Relaxed surfaces of InCu2BSe4 (I-42m)

Miller indices refer to the conventional cell with roughly a = 5.6 Å, c = 10.6 Å. A slab's termination, or an adsorbate's site, needn't be the most stable one. Unless it was free, the lattice is the bulk crystal's, which may come from another functional.

A (001) slab (3 B, 6 Cu, 3 In and 12 Se atoms), relaxed in r2SCAN:
24
Lattice="5.5272 0 0 0 5.5272 0 0 0 30.3541" pbc="T T F"
Cu 0 2.764 8.14
Se 1.797 1.491 8.466
Se 3.73 4.036 8.466
In 0 0 9.777
B 2.764 2.764 9.843
Se 3.933 1.627 11.16
Se 1.595 3.901 11.16
Cu 2.764 0 12.48
Cu 0 2.764 12.532
Se 1.154 1.142 13.856
Se 4.374 4.385 13.856
B 0 0 15.177
In 2.764 2.764 15.177
Se 4.374 1.142 16.498
Se 1.154 4.385 16.498
Cu 0 2.764 17.822
Cu 2.764 0 17.874
Se 1.595 1.627 19.194
Se 3.933 3.901 19.194
B 2.764 2.764 20.511
In 0 0 20.577
Se 3.73 1.491 21.888
Se 1.797 4.036 21.888
Cu 0 2.764 22.214

A (001) slab (3 B, 6 Cu, 3 In and 12 Se atoms), relaxed in r2SCAN with the first 8 atoms held:
24
Lattice="5.5272 0 0 0 5.5272 0 0 0 29.0058" pbc="T T F"
Se 1.616 1.616 12.508
Se 3.911 3.911 12.508
In 0 0 13.829
B 2.764 2.764 13.829
Se 3.911 1.616 15.149
Se 1.616 3.911 15.149
Cu 2.764 0 16.498
Cu 0 2.764 16.498
Se 1.113 1.113 7.15
Se 4.414 4.414 7.15
In 2.764 2.764 8.318
B 0 0 8.463
Se 4.356 1.171 9.815
Se 1.171 4.356 9.815
Cu 2.764 0 11.112
Cu 0 2.764 11.112
Se 1.106 1.106 17.865
Se 4.421 4.421 17.865
In 2.764 2.764 19.05
B 0 0 19.167
Se 4.39 1.138 20.541
Se 1.138 4.39 20.541
Cu 2.764 0 21.477
Cu 0 2.764 21.477

A (001) slab (3 B, 6 Cu, 3 In and 12 Se atoms), relaxed in r2SCAN with the first 8 atoms held:
24
Lattice="5.5272 0 0 0 5.5272 0 0 0 29.0058" pbc="T T F"
Se 1.616 1.616 12.508
Se 3.911 3.911 12.508
In 0 0 13.829
B 2.764 2.764 13.829
Se 3.911 1.616 15.149
Se 1.616 3.911 15.149
Cu 2.764 0 16.498
Cu 0 2.764 16.498
Se 1.11 1.11 7.139
Se 4.417 4.417 7.139
In 2.764 2.764 8.309
B 0 0 8.457
Se 4.357 1.17 9.803
Se 1.17 4.357 9.803
Cu 2.764 0 11.109
Cu 0 2.764 11.109
Se 1.133 1.133 17.866
Se 4.394 4.394 17.866
B 0 0 19.126
In 2.764 2.764 19.188
Se 4.419 1.108 20.535
Se 1.108 4.419 20.535
Cu 2.764 0 21.466
Cu 0 2.764 21.466

A (102) slab (6 B, 12 Cu, 6 In and 24 Se atoms), relaxed in r2SCAN:
48
Lattice="5.5272 0 0 0 15.3681 0 0 0 24.285" pbc="T T F"
Se 4.248 7.808 6.861
Se 3.891 11.76 7.127
Se 3.894 15.031 7.228
Se 4.472 3.598 7.504
Cu 3.187 9.634 7.808
Cu 3.113 1.726 7.949
B 3.04 13.414 7.876
In 3.191 5.802 7.963
Cu 5.216 7.574 9.041
Se 1.114 1.93 9.143
Se 1.492 13.492 9.124
Cu 5.338 15.291 9.125
In 5.467 11.314 9.203
B 5.525 3.678 9.265
Se 1.032 5.508 9.411
Se 1.528 9.249 9.446
Se 4.368 3.796 11.037
Cu 2.744 5.574 11.104
Se 3.874 7.696 11.059
In 2.757 1.703 11.174
B 2.672 9.412 11.204
Cu 2.637 13.247 11.233
Se 3.814 11.161 11.284
Se 4.318 14.971 11.321
Se 1.554 9.534 12.964
Se 1.05 13.344 13.001
In 5.521 7.434 13.111
Cu 5.401 11.258 13.052
B 5.436 15.093 13.081
Se 1.11 1.441 13.226
Cu 5.508 3.563 13.181
Se 1.604 5.341 13.248
Se 4.291 15.256 14.839
Se 3.796 3.628 14.874
B 2.762 5.458 15.02
Se 3.877 7.207 15.142
In 2.703 13.192 15.082
Cu 2.452 1.563 15.244
Cu 2.575 9.214 15.16
Se 4.255 11.013 15.161
In 0.427 3.335 16.322
Cu 0.349 7.411 16.336
B 0.277 11.091 16.408
Cu 0.423 14.871 16.477
Se 1.708 5.539 16.781
Se 1.131 9.475 17.057
Se 1.127 12.745 17.158
Se 1.484 1.329 17.424

A (103) slab (8 B, 16 Cu, 8 In and 32 Se atoms), relaxed in r2SCAN with the first 22 atoms held:
64
Lattice="10.2406 0 0 2.9832 10.6443 0 0 0 26.3086" pbc="T T F"
Se 5.381 0.17 11.4
Se 6.873 5.493 11.4
Cu 7.702 0.711 11.658
Cu 9.194 6.034 11.658
Se 10.389 4.02 12.171
Se 11.881 9.342 12.171
In 2.582 5.017 12.406
In 4.073 10.339 12.406
Se 4.143 2.901 12.642
Se 5.634 8.223 12.642
Cu 6.21 4 13.154
Cu 7.702 9.322 13.154
Se 7.912 2.331 13.413
Se 9.404 7.653 13.413
B 9.839 2.983 13.902
B 11.331 8.305 13.902
Se 0.906 1.425 14.392
Se 2.398 6.747 14.392
Cu 3.227 1.966 14.65
Cu 4.719 7.288 14.65
Se 5.914 5.274 15.163
Se 7.406 10.596 15.163
Se 9.786 10.225 7.399
Se 8.109 5.245 7.471
Cu 5.414 1.221 7.982
Se 11.225 4.18 8.076
Se 12.869 9.505 8.137
B 9.813 5.473 8.425
B 8.442 0.104 8.451
Se 6.056 7.98 9.1
Se 4.551 2.866 9.223
Cu 2.93 4.641 9.192
Cu 4.643 9.844 9.243
In 7.057 3.82 9.338
In 8.426 8.996 9.423
Se 8.661 1.668 9.668
Se 10.172 6.996 9.688
Cu 10.798 2.892 10.053
Cu 12.284 8.199 10.057
Se 2.134 1.129 10.439
Se 3.622 6.454 10.46
B 4.071 1.72 10.943
B 5.596 7.06 10.891
In 6.871 0.915 15.381
In 8.343 6.299 15.436
Se 9.967 4.221 15.604
Se 11.446 9.5 15.644
Cu 0.276 0.184 16.38
Se 3.424 3.643 16.383
Cu 1.783 5.489 16.374
Se 4.89 8.96 16.378
B 5.404 4.254 16.94
B 6.883 9.45 16.886
Cu 9.177 2.77 17.226
Cu 10.391 8.108 17.216
Se 6.788 2.706 17.353
Se 8.076 7.882 17.47
In 2.297 1.757 17.785
In 3.825 7.022 17.818
Cu 5.489 1.211 18.374
Se 10.194 1.212 18.537
Se 11.658 6.626 18.452
Se 5.476 5.277 18.656
Se 6.774 10.46 18.721

A (111) slab (6 B, 12 Cu, 6 In and 24 Se atoms), relaxed in r2SCAN with the first 20 atoms held:
48
Lattice="7.8167 0 0 -3.9083 11.369 0 0 0 24.8869" pbc="T T F"
Se -2.286 11.266 10.377
Se 2.286 11.266 10.377
Cu -1.954 6.847 10.84
Cu 1.954 6.847 10.84
Se 3.908 8.227 10.992
Se 0 7.999 11.615
In 0 3.669 11.758
B 3.908 3.669 11.758
Se 2.286 4.909 12.212
Se 5.531 4.909 12.212
Cu 1.954 0.491 12.675
Cu 5.862 0.491 12.675
Se 3.908 1.871 12.827
Se 0 1.643 13.45
B 0 8.682 13.593
In 3.908 8.682 13.593
Se -1.623 9.922 14.047
Se 1.623 9.922 14.047
Cu 1.954 5.504 14.51
Cu 5.862 5.504 14.51
In 3.908 4.467 7.243
Se 0 9.707 7.275
Cu -1.824 8.406 7.842
Cu 1.824 8.406 7.842
Se 3.908 9.519 7.912
Se -1.745 6.155 8.494
Se 1.745 6.155 8.494
B 0 5.308 8.624
Se 0 3.317 9.009
Cu 1.872 2.046 9.558
Cu 5.945 2.046 9.558
Se 3.908 3.132 9.778
In 0 9.989 9.828
B 3.908 10.021 9.865
Se 0 6.955 14.71
Se 3.908 6.725 15.371
B 0 2.347 15.452
In 3.908 2.318 15.482
Se 1.628 3.58 15.963
Se 6.188 3.58 15.963
Cu -1.981 10.62 16.392
Cu 1.981 10.62 16.392
Se 0 0.666 16.637
In 0 8.631 16.732
B 3.908 7.94 16.958
Se 3.908 0.327 17.192
Se -2.354 8.628 17.954
Se 2.354 8.628 17.954
